Relaxed structures from a DFT study of Cl on O's site in amorphous In-Ga-Zn oxide (In:Ga:Zn = 1:1:2)

They can include metastable forms and reference structures, such as a clean host or a free molecule. Learned potentials proposed many of the starting structures, and made any amorphous part.

A periodic cell (ClGa18In18O89Zn36, charge +1), relaxed in r2SCAN:
162
Lattice="12.6079 0 0 0 12.6079 0 0 0 12.6079" pbc="T T T"
O 1.667 6.09 0.033
Zn 9 11.058 0.011
O 3.292 11.905 0.031
O 9.858 0.154 0.144
Zn 7.776 3.641 0.121
O 10.944 9.717 0.205
O 5.129 9.81 0.159
O 11.67 6.99 0.309
Zn 5.341 12.101 0.292
O 8.152 9.378 0.376
O 1.46 9.969 0.399
O 2.425 3.08 0.666
In 9.789 7.926 0.668
O 7.265 12.111 0.809
Zn 11.678 0.353 0.927
In 2.487 0.918 1.001
O 7.607 5.464 0.995
Ga 6.078 6.428 1.013
O 12.411 4.287 1.183
Zn 3.429 10.172 1.227
Ga 0.225 6.06 1.326
Zn 2.93 6.727 1.302
Ga 12.454 9.863 1.265
Ga 8.514 0.757 1.438
Ga 10.436 3.55 1.41
O 8.664 2.585 1.492
In 4.322 3.523 1.532
Zn 6.658 10.069 1.456
O 4.527 1.376 1.582
O 4.493 5.628 1.616
O 11.449 2.04 1.892
O 12.138 11.462 2.105
O 6.167 7.8 2.237
O 3.241 8.398 2.326
In 0.848 3.082 2.542
O 10.086 4.872 2.622
O 12.417 8.655 2.621
O 4.633 11.149 2.61
O 1.445 6.287 2.734
O 9.517 7.94 2.684
O 1.43 1.086 2.79
Zn 8.27 5.204 2.784
O 9.43 0.182 2.928
Ga 4.871 0.322 3.106
O 2.885 3.598 3.345
Cl 6.231 3.553 3.295
Ga 4.658 7.762 3.337
O 7.297 10.216 3.321
Zn 1.51 8.223 3.399
O 6.632 0.387 3.581
In 10.615 1.686 3.828
In 7.689 8.255 3.765
Ga 10.922 8.342 3.83
Ga 12.21 11.26 3.925
Zn 8.275 11.715 3.952
Zn 2.521 5.342 4.094
O 12.088 3.372 4.169
Zn 10.992 5.027 4.265
O 7.539 6.174 4.322
O 3.678 0.728 4.449
Zn 5.584 10.646 4.353
Ga 1.803 0.426 4.522
O 8.963 2.762 4.499
O 1.387 11.225 4.533
Zn 7.369 1.753 4.553
O 4.232 6.366 4.575
O 11.621 6.823 4.565
O 11.873 0.273 4.724
O 5.448 8.711 4.696
O 11.176 9.956 4.725
Zn 3.489 2.583 5.001
In 5.884 5.152 5.227
O 1.79 8.299 5.279
O 9.134 8.319 5.309
O 1.663 1.898 5.787
O 1.412 5.026 5.75
O 8.944 11.779 5.798
In 0.473 6.901 6.026
O 5.697 11.581 6.013
In 0.054 3.228 6.134
O 4.547 3.806 6.116
O 10.227 4.878 6.105
In 8.873 6.448 6.104
Zn 1.869 10.123 6.115
Zn 9.806 9.985 6.179
Zn 10.721 12.599 6.29
In 4.452 7.983 6.416
In 8.954 3.181 6.538
O 7.237 1.816 6.557
O 10.816 1.937 6.56
Zn 7.3 12.42 6.739
O 7.298 4.938 6.765
Zn 3.064 4.879 6.915
O 3.711 9.837 6.888
Ga 4.222 11.906 7.07
O 2.22 11.981 7.242
O 4.216 1.175 7.321
Zn 5.602 2.472 7.416
O 6.38 7.834 7.382
O 3.173 6.734 7.499
O 11.791 6.995 7.626
O 11.103 11.362 7.745
In 2.242 1.465 7.901
O 9.237 9.478 8.008
O 12.176 3.796 8.056
Zn 7.235 9.404 8.062
O 1.184 9.569 8.075
Zn 10.711 5.189 8.197
O 9.066 6.537 8.234
O 2.489 3.663 8.298
O 7.551 11.365 8.39
In 7.011 6.145 8.536
O 9.378 3.456 8.566
In 10.996 1.944 8.682
Zn 10.264 7.997 8.668
In 0.416 11.495 8.673
O 0.353 1.018 8.808
Zn 0.468 7.97 8.75
Ga 9.449 11.305 8.823
In 3.138 9.908 8.931
O 4.594 11.431 8.884
Zn 0.939 4.564 9.133
O 9.568 0.5 9.268
O 5.172 5.763 9.337
O 5.773 2.911 9.353
Zn 7.801 3.267 9.593
In 3.266 6.522 9.621
Zn 3.841 3.209 9.691
O 1.175 6.429 9.754
Zn 6.3 11.46 9.831
O 11.613 8.397 10.048
O 2.763 1.635 10.134
O 6.5 9.391 10.148
O 2.206 11.36 10.126
O 11.067 5.353 10.21
O 3.692 8.451 10.308
O 7.463 5.092 10.41
Zn 3.737 12.603 10.352
O 9.434 10.503 10.58
Zn 0.771 1.607 10.727
O 12.358 11.185 10.709
O 11.273 2.108 10.806
O 3.514 4.755 10.947
O 0.715 3.716 10.965
Ga 5.594 5.108 11.042
Zn 8.126 8.96 11.02
Ga 11.147 9.895 10.99
O 5.567 0.14 11.075
Zn 9.517 1.121 11.105
Zn 6.049 1.964 11.149
Zn 9.223 5.619 11.073
Zn 12.187 6.775 11.066
O 7.962 2.284 11.268
Ga 11.45 3.865 11.26
O 9.24 7.476 11.33
Ga 5.229 8.673 11.329
Ga 1.383 11.348 11.765
O 5.584 6.886 11.894
Ga 2.043 4.397 12.031
O 5.676 3.655 12.3
O 9.994 4.213 12.338
O 0.778 0.471 12.388

A periodic cell (ClGa18In18O89Zn36, charge +1), relaxed in HSE06:
162
Lattice="12.6079 0 0 0 12.6079 0 0 0 12.6079" pbc="T T T"
O 1.681 6.075 0.041
Zn 9.053 11.062 0.011
O 9.862 0.171 0.138
Zn 7.753 3.625 0.12
O 3.29 11.919 0.063
O 10.979 9.718 0.191
O 5.145 9.815 0.167
O 11.69 6.986 0.313
Zn 5.331 12.125 0.278
O 8.194 9.405 0.399
O 1.475 9.986 0.408
O 2.441 3.073 0.641
In 9.829 7.945 0.676
O 7.254 12.124 0.812
Zn 11.687 0.363 0.93
In 2.483 0.932 1.007
O 7.577 5.428 1.004
Ga 6.068 6.409 1.028
O 12.422 4.286 1.229
Zn 3.452 10.18 1.246
Ga 0.244 6.05 1.321
Zn 2.938 6.723 1.315
Ga 12.473 9.88 1.266
Ga 8.514 0.759 1.426
Ga 10.436 3.555 1.406
Zn 6.691 10.115 1.448
O 8.659 2.582 1.482
In 4.316 3.514 1.513
O 4.518 1.383 1.599
O 4.486 5.6 1.606
O 11.436 2.045 1.899
O 12.132 11.466 2.11
O 6.162 7.765 2.261
O 3.255 8.392 2.341
In 0.832 3.076 2.568
O 10.062 4.854 2.624
O 12.428 8.681 2.623
O 4.624 11.154 2.638
O 1.446 6.307 2.732
O 9.532 7.955 2.675
O 1.428 1.093 2.788
Zn 8.241 5.141 2.787
O 9.413 0.18 2.916
Ga 4.868 0.321 3.114
Cl 6.201 3.533 3.303
O 2.853 3.601 3.328
O 7.292 10.191 3.329
Ga 4.662 7.758 3.361
Zn 1.521 8.233 3.4
O 6.617 0.376 3.61
In 7.703 8.231 3.735
In 10.597 1.676 3.813
Ga 10.94 8.343 3.81
Ga 12.191 11.261 3.929
Zn 8.262 11.71 3.941
Zn 2.517 5.348 4.083
O 12.075 3.36 4.185
Zn 10.966 5.011 4.264
O 7.522 6.154 4.311
O 3.669 0.739 4.443
Zn 5.584 10.63 4.364
Ga 1.808 0.424 4.516
O 8.964 2.744 4.502
O 11.6 6.814 4.544
Zn 7.355 1.754 4.564
O 4.234 6.353 4.568
O 1.358 11.241 4.557
O 11.829 0.268 4.714
O 5.439 8.699 4.722
O 11.15 9.951 4.711
Zn 3.466 2.596 4.977
In 5.867 5.149 5.217
O 1.723 8.305 5.288
O 9.085 8.296 5.311
O 1.405 5.032 5.743
O 1.651 1.888 5.786
O 8.93 11.773 5.792
In 0.439 6.882 5.995
O 5.681 11.576 6.024
In 0.053 3.213 6.134
O 4.536 3.803 6.095
O 10.184 4.883 6.094
In 8.826 6.435 6.1
Zn 9.756 9.969 6.145
Zn 1.858 10.112 6.133
Zn 10.71 12.588 6.294
In 8.966 3.16 6.532
In 4.495 8.002 6.46
O 7.243 1.815 6.561
O 10.817 1.931 6.569
Zn 7.291 12.406 6.748
O 7.259 4.961 6.764
Zn 3.06 4.889 6.905
O 3.697 9.824 6.909
Ga 4.217 11.901 7.085
O 4.214 1.165 7.344
O 2.227 11.981 7.26
Zn 5.595 2.47 7.397
O 6.391 7.848 7.422
O 3.232 6.731 7.502
O 11.806 6.995 7.612
O 11.123 11.388 7.767
In 2.245 1.468 7.894
O 12.172 3.799 8.038
O 9.259 9.492 7.999
Zn 7.265 9.406 8.094
O 1.189 9.583 8.109
Zn 10.69 5.178 8.184
O 9.054 6.543 8.219
O 2.481 3.664 8.277
O 7.568 11.368 8.408
O 9.376 3.446 8.547
In 7.008 6.144 8.538
Zn 10.28 7.995 8.62
In 11.002 1.935 8.673
Zn 0.468 7.969 8.748
In 0.429 11.507 8.682
O 0.364 1.024 8.8
Ga 9.469 11.311 8.823
In 3.135 9.914 8.946
O 4.602 11.412 8.884
Zn 0.936 4.566 9.123
O 9.579 0.503 9.266
O 5.771 2.924 9.332
O 5.185 5.785 9.359
Zn 7.801 3.282 9.585
In 3.279 6.532 9.617
Zn 3.837 3.23 9.67
O 1.196 6.433 9.742
Zn 6.302 11.445 9.838
O 11.603 8.387 10.038
O 2.769 1.648 10.113
O 2.23 11.371 10.139
O 11.064 5.355 10.198
O 6.522 9.386 10.181
Zn 3.75 0.015 10.312
O 3.712 8.454 10.302
O 7.467 5.1 10.406
O 9.464 10.502 10.577
Zn 0.784 1.613 10.719
O 12.394 11.168 10.707
O 11.279 2.114 10.778
O 3.51 4.766 10.93
O 0.71 3.727 10.966
Ga 5.601 5.119 11.049
Ga 11.175 9.891 10.975
O 5.565 0.149 11.063
Zn 9.522 1.139 11.095
Zn 6.053 1.972 11.11
Zn 9.225 5.621 11.09
Zn 12.18 6.775 11.057
Zn 8.152 8.972 11.054
Ga 11.447 3.864 11.229
O 7.962 2.292 11.254
Ga 5.236 8.672 11.342
O 9.234 7.468 11.381
Ga 1.41 11.358 11.773
O 5.584 6.887 11.914
Ga 2.053 4.395 12.018
O 5.66 3.652 12.281
O 10.021 4.206 12.334
O 0.789 0.476 12.385

A periodic cell (ClGa18In18O89Zn36, charge -1), relaxed in r2SCAN:
162
Lattice="12.6079 0 0 0 12.6079 0 0 0 12.6079" pbc="T T T"
O 1.662 6.031 0.046
Zn 8.866 11.125 0.026
O 9.959 0.153 0.124
Zn 7.828 3.683 0.139
O 4.983 9.457 0.059
O 10.886 9.718 0.21
O 11.637 6.978 0.309
O 8.05 9.415 0.347
O 1.369 9.926 0.314
In 9.718 7.963 0.638
O 2.473 2.975 0.669
O 7.432 12.327 0.814
Zn 5.495 12.397 0.809
Zn 11.739 0.385 0.887
O 7.668 5.573 0.934
Ga 6.057 6.425 0.957
Zn 3.445 10.137 1.046
In 2.518 0.778 1.167
O 12.472 4.229 1.222
Ga 0.199 6.027 1.32
Zn 2.905 6.718 1.313
Ga 12.412 9.865 1.251
Ga 8.721 0.849 1.43
Ga 10.537 3.589 1.444
Zn 6.424 9.893 1.396
O 8.805 2.662 1.472
O 4.483 5.606 1.549
In 4.354 3.483 1.553
O 4.536 1.331 1.779
O 11.518 2.013 1.974
O 12.129 11.487 2.072
O 6.138 7.792 2.208
O 4.868 11.048 2.182
O 3.161 8.407 2.301
In 0.909 2.966 2.611
O 12.324 8.68 2.629
O 10.197 4.919 2.654
Zn 8.492 5.662 2.676
O 1.379 6.35 2.734
O 9.41 7.799 2.667
O 9.396 0.283 3.036
O 1.693 1.008 3.065
Cl 6.412 3.661 3.171
O 7.34 10.26 3.244
O 2.845 3.73 3.294
Ga 4.609 7.833 3.281
Zn 1.443 8.295 3.393
Ga 4.711 0.908 3.809
Ga 10.819 8.328 3.831
In 7.575 8.354 3.846
O 6.462 0.281 3.908
In 10.69 1.696 3.931
Ga 12.163 11.257 3.889
Zn 8.288 11.694 3.997
Zn 2.488 5.445 4.086
Zn 5.508 10.86 4.141
O 12.151 3.362 4.231
Zn 11.049 5.009 4.329
O 7.539 6.265 4.308
Zn 7.465 1.731 4.48
O 9.012 2.773 4.523
O 4.255 6.414 4.536
O 1.289 10.983 4.458
O 11.591 6.854 4.6
O 5.351 8.864 4.6
O 11.028 9.999 4.63
O 11.917 0.236 4.781
Ga 1.938 0.091 4.936
Zn 3.542 2.66 4.87
O 3.819 12.112 4.885
In 5.911 5.155 5.162
O 1.837 8.206 5.274
O 9.136 8.348 5.286
O 1.86 1.903 5.792
O 1.426 5.026 5.756
O 8.987 11.856 5.828
O 4.58 3.859 6.131
O 10.217 4.916 6.126
In 8.862 6.48 6.092
In 0.459 6.881 6.052
Zn 1.768 10.04 6.117
In 0.197 3.164 6.174
Zn 9.797 10.03 6.187
In 4.362 8.026 6.311
O 6.12 11.098 6.262
Zn 10.765 12.605 6.343
In 8.956 3.214 6.546
O 7.251 1.853 6.552
O 10.874 1.954 6.558
O 7.308 4.989 6.736
O 3.641 9.915 6.847
Ga 4.455 11.745 6.84
Zn 7.389 12.515 6.825
Zn 3.094 4.879 6.91
O 1.799 12.062 6.957
O 4.29 0.989 7.233
O 6.292 7.9 7.274
Zn 5.56 2.431 7.368
O 3.136 6.749 7.459
O 11.742 7.061 7.618
Zn 7.005 9.718 7.666
O 11.056 11.296 7.754
In 2.343 1.355 7.915
O 12.196 3.847 8.034
O 9.07 9.552 7.957
O 1.168 9.566 8.071
Zn 10.721 5.249 8.177
O 9.03 6.596 8.222
O 2.523 3.636 8.291
In 6.954 6.258 8.481
O 7.523 11.554 8.55
O 9.394 3.469 8.563
In 0.362 11.528 8.63
In 11.037 2.003 8.688
Zn 10.156 8.107 8.653
O 0.385 1.073 8.832
Zn 0.427 7.986 8.77
Ga 9.384 11.329 8.848
O 4.568 11.434 8.848
In 3.128 9.928 8.916
Zn 0.972 4.528 9.146
O 9.665 0.518 9.269
O 5.786 2.804 9.349
O 5.147 5.677 9.268
Zn 7.789 3.268 9.561
In 3.231 6.439 9.562
Zn 3.868 3.161 9.697
O 1.134 6.422 9.742
Zn 6.208 11.4 9.942
O 11.545 8.443 10.032
O 2.146 11.391 10.049
O 2.818 1.57 10.093
O 6.442 9.336 10.065
O 11.045 5.372 10.187
O 3.638 8.371 10.177
O 7.462 5.099 10.323
Zn 3.746 12.528 10.55
O 9.391 10.527 10.594
Zn 0.818 1.618 10.741
O 12.313 11.238 10.7
O 11.282 2.151 10.815
O 3.515 4.698 10.944
O 0.732 3.716 10.977
Ga 5.611 5.026 10.987
Zn 9.194 5.639 11.047
Zn 8.064 8.995 10.968
Ga 11.108 9.947 11.003
Zn 9.557 1.137 11.099
Zn 12.127 6.808 11.054
Zn 6.128 1.845 11.164
Ga 5.191 8.52 11.176
O 5.551 0.048 11.324
O 8.011 2.314 11.26
Ga 11.461 3.903 11.257
O 9.194 7.506 11.3
Ga 1.352 11.376 11.74
O 5.6 6.768 11.799
Ga 2.071 4.333 12.081
O 5.738 3.613 12.295
O 0.794 0.522 12.418
O 10.054 4.296 12.373
O 3.139 11.873 12.54

A periodic cell (ClGa18In18O89Zn36, charge -1), relaxed in HSE06:
162
Lattice="12.6079 0 0 0 12.6079 0 0 0 12.6079" pbc="T T T"
Zn 8.873 11.141 0.035
O 9.955 0.172 0.123
Zn 7.794 3.654 0.109
O 1.681 6.022 0.052
O 4.989 9.451 0.072
O 10.93 9.71 0.2
O 11.665 6.971 0.315
O 1.392 9.961 0.328
O 8.079 9.433 0.376
O 2.481 2.983 0.636
In 9.763 7.975 0.655
O 7.429 12.338 0.81
Zn 5.488 12.417 0.797
Zn 11.739 0.392 0.897
O 7.62 5.504 0.946
Ga 6.049 6.407 0.966
Zn 3.462 10.159 1.05
In 2.515 0.81 1.157
O 12.472 4.243 1.297
Ga 0.232 6.028 1.319
Zn 2.924 6.715 1.322
Ga 12.435 9.887 1.255
Ga 8.712 0.866 1.419
Ga 10.541 3.604 1.438
Zn 6.43 9.906 1.405
O 8.789 2.675 1.458
In 4.334 3.475 1.536
O 4.486 5.577 1.55
O 4.534 1.351 1.757
O 11.495 2.025 1.974
O 12.115 11.492 2.084
O 6.146 7.765 2.22
O 4.874 11.068 2.183
O 3.195 8.397 2.31
In 0.89 2.96 2.641
O 12.377 8.713 2.634
O 10.13 4.895 2.663
Zn 8.331 5.338 2.727
O 1.401 6.368 2.731
O 9.483 7.899 2.66
O 9.361 0.3 3.029
O 1.681 1.021 3.04
Cl 6.378 3.635 3.213
O 2.821 3.73 3.276
Ga 4.629 7.83 3.304
O 7.324 10.22 3.266
Zn 1.487 8.302 3.398
Ga 4.71 0.888 3.812
In 7.66 8.302 3.756
Ga 10.882 8.342 3.811
O 6.458 0.263 3.923
In 10.665 1.698 3.912
Ga 12.161 11.269 3.899
Zn 8.265 11.688 3.973
Zn 2.49 5.442 4.079
O 12.128 3.357 4.246
Zn 5.509 10.832 4.156
Zn 11.022 5.011 4.314
O 7.523 6.233 4.294
Zn 7.449 1.717 4.513
O 8.999 2.768 4.525
O 4.259 6.405 4.538
O 1.276 11.017 4.492
O 11.6 6.844 4.569
O 5.325 8.858 4.626
O 11.054 9.988 4.649
O 11.861 0.243 4.765
Zn 3.535 2.657 4.843
O 3.822 12.09 4.905
Ga 1.97 0.086 4.972
In 5.888 5.169 5.185
O 1.797 8.212 5.291
O 9.105 8.327 5.29
O 1.842 1.894 5.795
O 1.418 5.027 5.751
O 8.975 11.845 5.812
In 0.44 6.867 6.023
O 4.57 3.858 6.119
O 10.18 4.929 6.111
In 8.822 6.477 6.09
Zn 1.765 10.034 6.136
In 0.189 3.153 6.17
Zn 9.766 10.018 6.153
In 4.393 8.047 6.341
O 6.113 11.097 6.29
Zn 10.747 12.598 6.34
In 8.973 3.204 6.539
O 7.263 1.852 6.564
O 10.865 1.953 6.565
O 7.278 5.018 6.743
Zn 7.396 12.503 6.837
Zn 3.086 4.88 6.901
O 3.636 9.908 6.877
Ga 4.449 11.737 6.857
O 1.815 12.068 6.982
O 4.282 0.98 7.248
Zn 5.552 2.424 7.349
O 6.297 7.91 7.308
O 3.188 6.745 7.453
O 11.758 7.063 7.599
Zn 7.026 9.726 7.654
O 11.072 11.322 7.77
In 2.344 1.359 7.918
O 9.093 9.565 7.945
O 12.193 3.846 8.014
O 1.172 9.58 8.1
Zn 10.708 5.245 8.159
O 9.023 6.605 8.212
O 2.513 3.635 8.276
O 9.393 3.466 8.544
In 6.957 6.27 8.489
Zn 10.174 8.109 8.607
In 0.369 11.539 8.637
O 7.541 11.548 8.562
In 11.036 1.994 8.675
O 0.388 1.079 8.823
Zn 0.424 7.988 8.767
In 3.122 9.939 8.935
Ga 9.401 11.328 8.85
O 4.567 11.424 8.859
Zn 0.966 4.533 9.134
O 9.669 0.52 9.262
O 5.78 2.82 9.325
O 5.162 5.705 9.285
Zn 7.785 3.285 9.546
In 3.245 6.457 9.549
Zn 3.861 3.178 9.681
O 1.156 6.427 9.725
Zn 6.21 11.379 9.942
O 11.536 8.438 10.024
O 2.82 1.581 10.078
O 6.458 9.328 10.109
O 2.153 11.403 10.058
O 11.044 5.379 10.171
O 3.652 8.378 10.173
O 7.467 5.107 10.324
Zn 3.751 12.543 10.543
O 9.411 10.526 10.596
Zn 0.821 1.625 10.732
O 12.335 11.224 10.695
O 11.283 2.159 10.783
O 3.507 4.717 10.916
O 0.723 3.73 10.977
Ga 5.614 5.038 10.987
Zn 12.118 6.813 11.048
Zn 8.084 9.002 11.011
Ga 11.123 9.944 10.997
Zn 9.561 1.144 11.086
Zn 6.122 1.85 11.118
Zn 9.199 5.642 11.06
O 8.006 2.314 11.233
Ga 11.455 3.904 11.217
Ga 5.192 8.518 11.19
O 5.558 0.054 11.309
O 9.19 7.495 11.36
Ga 1.364 11.395 11.744
O 5.595 6.766 11.816
Ga 2.081 4.34 12.058
O 5.711 3.606 12.263
O 0.79 0.531 12.413
O 10.087 4.291 12.364
O 3.143 11.909 12.546
